Relaxed surfaces of Hf4C3N (Pm-3m)

Miller indices refer to the conventional cell with roughly a = 4.6 Å. A slab's termination, or an adsorbate's site, needn't be the most stable one. Unless it was free, the lattice is the bulk crystal's, which may come from another functional.

A (100) slab (6 C, 8 Hf and 2 N atoms), relaxed in RPBE with the first 8 atoms held:
16
Lattice="4.6527 0 0 0 4.6527 0 0 0 21.979" pbc="T T F"
C 2.326 0 6.245
C 0 2.326 6.245
Hf 2.326 2.326 6.33
Hf 0 0 6.357
N 0 0 8.576
Hf 2.326 0 8.576
Hf 0 2.326 8.576
C 2.326 2.326 8.576
Hf 0 0 10.876
C 2.326 0 10.923
C 0 2.326 10.923
Hf 2.326 2.326 10.873
Hf 2.326 0 13.126
Hf 0 2.326 13.126
N 0 0 13.199
C 2.326 2.326 13.298

A (100) slab (6 C, 8 Hf and 2 N atoms), relaxed in RPBE with the first 8 atoms held:
16
Lattice="4.6527 0 0 0 4.6527 0 0 0 21.979" pbc="T T F"
C 2.326 2.326 6.176
N 0 0 6.274
Hf 2.326 0 6.353
Hf 0 2.326 6.353
Hf 0 0 8.576
C 2.326 0 8.576
C 0 2.326 8.576
Hf 2.326 2.326 8.576
N 0 0 10.923
Hf 2.326 0 10.883
Hf 0 2.326 10.883
C 2.326 2.326 10.906
Hf 0 0 13.121
Hf 2.326 2.326 13.144
C 2.326 0 13.226
C 0 2.326 13.226

A (100) slab with H added as an adsorbate (12 C, 1 H, 16 Hf and 4 N atoms), relaxed in RPBE with the first 16 atoms held:
33
Lattice="4.6527 4.6527 0 -4.6527 4.6527 0 0 0 21.979" pbc="T T F"
C -2.326 2.326 6.176
C 2.326 2.326 6.176
N 0 0 6.274
N 0 4.653 6.274
Hf 0 2.326 6.353
Hf -2.326 4.653 6.353
Hf 2.326 4.653 6.353
Hf 0 6.979 6.353
Hf 0 0 8.576
Hf -2.326 2.326 8.576
C 0 2.326 8.576
Hf 2.326 2.326 8.576
C -2.326 4.653 8.576
Hf 0 4.653 8.576
C 2.326 4.653 8.576
C 0 6.979 8.576
N 0.001 0.006 10.926
C -2.322 2.327 10.914
Hf -0.002 2.326 10.878
C 2.322 2.327 10.918
N 0.001 4.648 10.928
Hf -2.326 4.654 10.872
Hf 2.327 4.653 10.872
Hf 0 6.979 10.851
Hf 0.002 4.7 13.097
Hf -2.288 6.981 13.121
Hf 2.29 6.981 13.117
Hf 0.002 9.26 13.094
C -2.322 4.655 13.231
C 2.33 4.656 13.231
C 0.005 6.983 13.224
C 0.009 2.331 13.274
H -0.114 2.258 14.392

A (100) slab with H added as an adsorbate (12 C, 1 H, 16 Hf and 4 N atoms), relaxed in RPBE with the first 16 atoms held:
33
Lattice="4.6527 4.6527 0 -4.6527 4.6527 0 0 0 21.979" pbc="T T F"
C 0 2.326 6.245
C -2.326 4.653 6.245
C 2.326 4.653 6.245
C 0 6.979 6.245
Hf -2.326 2.326 6.33
Hf 2.326 2.326 6.33
Hf 0 0 6.357
Hf 0 4.653 6.357
N 0 0 8.576
C -2.326 2.326 8.576
Hf 0 2.326 8.576
C 2.326 2.326 8.576
Hf -2.326 4.653 8.576
N 0 4.653 8.576
Hf 2.326 4.653 8.576
Hf 0 6.979 8.576
Hf 2.326 2.326 10.849
Hf 0 0 10.869
Hf -2.327 2.327 10.863
C -0.005 2.327 10.924
C -2.327 4.648 10.925
Hf -0.001 4.654 10.869
C 2.326 4.657 10.924
C 0.004 6.98 10.925
Hf 0.042 2.329 13.102
Hf 2.324 4.61 13.102
Hf -2.329 4.698 13.105
Hf -0.046 6.981 13.105
N -0.004 0.004 13.201
N -0.003 4.656 13.202
C 2.324 2.329 13.307
C -2.331 2.331 13.408
H -2.269 2.269 14.534
